Relaxed crystal structures

ZnV2O6 (C2/m), relaxed in HSEsol:
{"group": "C2/m", "cell": {"a": 9.519, "b": 3.518, "c": 6.754, "beta": 101.23}, "sites": [["Zn", "2a", 0, 0, 0], ["V", "4i", 0.7637, 0, 0.3155], ["O", "4i", 0.6308, 0, 0.1198], ["O", "4i", 0.9146, 0, 0.2381], ["O", "4i", 0.7468, 0, 0.604]]}

Zn2TaV3O12 (P1), relaxed in r2SCAN:
{"group": "P1", "cell": {"a": 5.044, "b": 7.206, "c": 6.495, "alpha": 89.95, "beta": 110.21, "gamma": 68.64}, "sites": [["Zn", "1a", 0, 0, 0], ["Zn", "1a", -0.0026, 0.4477, 0.0219], ["Ta", "1a", 0.6328, 0.0358, 0.3714], ["V", "1a", 0.6007, 0.5387, 0.3582], ["V", "1a", 0.3691, 0.8431, 0.6612], ["V", "1a", 0.356, 0.3564, 0.6649], ["O", "1a", 0.2921, 0.1379, 0.1125], ["O", "1a", 0.3101, 0.6016, 0.1218], ["O", "1a", 0.649, 0.7569, 0.8999], ["O", "1a", 0.6598, 0.2921, 0.9], ["O", "1a", 0.9511, -0.044, 0.273], ["O", "1a", 0.9236, 0.4607, 0.3001], ["O", "1a", 0.0315, 0.935, 0.7141], ["O", "1a", 0.0475, 0.4351, 0.7342], ["O", "1a", 0.3861, 0.0963, 0.5963], ["O", "1a", 0.3545, 0.6029, 0.5712], ["O", "1a", 0.5954, 0.7861, 0.4472], ["O", "1a", 0.609, 0.2976, 0.4566]]}

ZnV2O6 (Cmce), relaxed in r2SCAN:
{"group": "Cmce", "cell": {"a": 3.521, "b": 9.659, "c": 13.587}, "sites": [["Zn", "4a", 0, 0, 0], ["V", "8f", 0, 0.7207, 0.1552], ["O", "8f", 0, 0.6122, 0.0597], ["O", "8f", 0, 0.881, 0.115], ["O", "8f", 0, 0.6966, 0.3038]]}

Zn2V3AsO12 (P1), relaxed in r2SCAN:
{"group": "P1", "cell": {"a": 4.91, "b": 7.098, "c": 6.56, "alpha": 90.7, "beta": 106.65, "gamma": 69.47}, "sites": [["Zn", "1a", 0, 0, 0], ["Zn", "1a", 0.0342, 0.4636, -0.0134], ["As", "1a", 0.5855, 0.1002, 0.3217], ["V", "1a", 0.587, 0.6027, 0.3062], ["V", "1a", 0.396, 0.8993, 0.6446], ["V", "1a", 0.4088, 0.4022, 0.644], ["O", "1a", 0.2931, 0.1685, 0.0919], ["O", "1a", 0.2996, 0.6674, 0.0838], ["O", "1a", 0.6845, 0.8443, 0.8629], ["O", "1a", 0.6884, 0.3261, 0.8705], ["O", "1a", 0.929, 0.0153, 0.2792], ["O", "1a", 0.907, 0.5265, 0.2396], ["O", "1a", 0.0846, 0.983, 0.7228], ["O", "1a", 0.082, 0.4716, 0.7045], ["O", "1a", 0.4098, 0.1485, 0.5425], ["O", "1a", 0.4099, 0.6463, 0.5587], ["O", "1a", 0.5852, 0.8534, 0.3964], ["O", "1a", 0.5887, 0.351, 0.3962]]}

ZnV2O6 (Cmce), relaxed in r2SCAN:
{"group": "Cmce", "cell": {"a": 3.488, "b": 9.342, "c": 38.561}, "sites": [["Zn", "4a", 0, 0, 0], ["Zn", "8f", 0, 0.7586, 0.1613], ["V", "8f", 0, 0.7201, 0.0545], ["V", "8f", 0, 0.0361, 0.1066], ["V", "8f", 0, 0.4779, 0.2163], ["O", "8f", 0, 0.6263, 0.0179], ["O", "8f", 0, 0.8932, 0.0436], ["O", "8f", 0, 0.5567, 0.0916], ["O", "8f", 0, 0.1289, 0.1432], ["O", "8f", 0, 0.8628, 0.1176], ["O", "8f", 0, 0.1993, 0.0695], ["O", "8f", 0, 0.3736, 0.181], ["O", "8f", 0, 0.6455, 0.204], ["O", "8f", 0, 0.4497, 0.2691]]}

ZnV2O6 (C2/m), relaxed in r2SCAN:
{"group": "C2/m", "cell": {"a": 9.404, "b": 3.495, "c": 26.548, "beta": 99.53}, "sites": [["Zn", "2a", 0, 0, 0], ["Zn", "4i", 0.8796, 0, 0.2388], ["Zn", "2d", 0, 0.5, 0.5], ["V", "4i", 0.7581, 0, 0.08], ["V", "4i", 0.1189, 0, 0.1585], ["V", "4i", 0.6367, 0, 0.3197], ["V", "4i", 0.1834, 0, 0.4187], ["O", "4i", 0.6382, 0, 0.0266], ["O", "4i", 0.9221, 0, 0.0636], ["O", "4i", 0.6276, 0, 0.1362], ["O", "4i", 0.2379, 0, 0.2119], ["O", "4i", 0.955, 0, 0.1751], ["O", "4i", 0.2494, 0, 0.1023], ["O", "4i", 0.5074, 0, 0.2681], ["O", "4i", 0.7943, 0, 0.3011], ["O", "4i", 0.6464, 0, 0.3973], ["O", "4i", 0.1026, 0, 0.4701], ["O", "4i", 0.3584, 0, 0.4377], ["O", "4i", 0.1187, 0, 0.341]]}
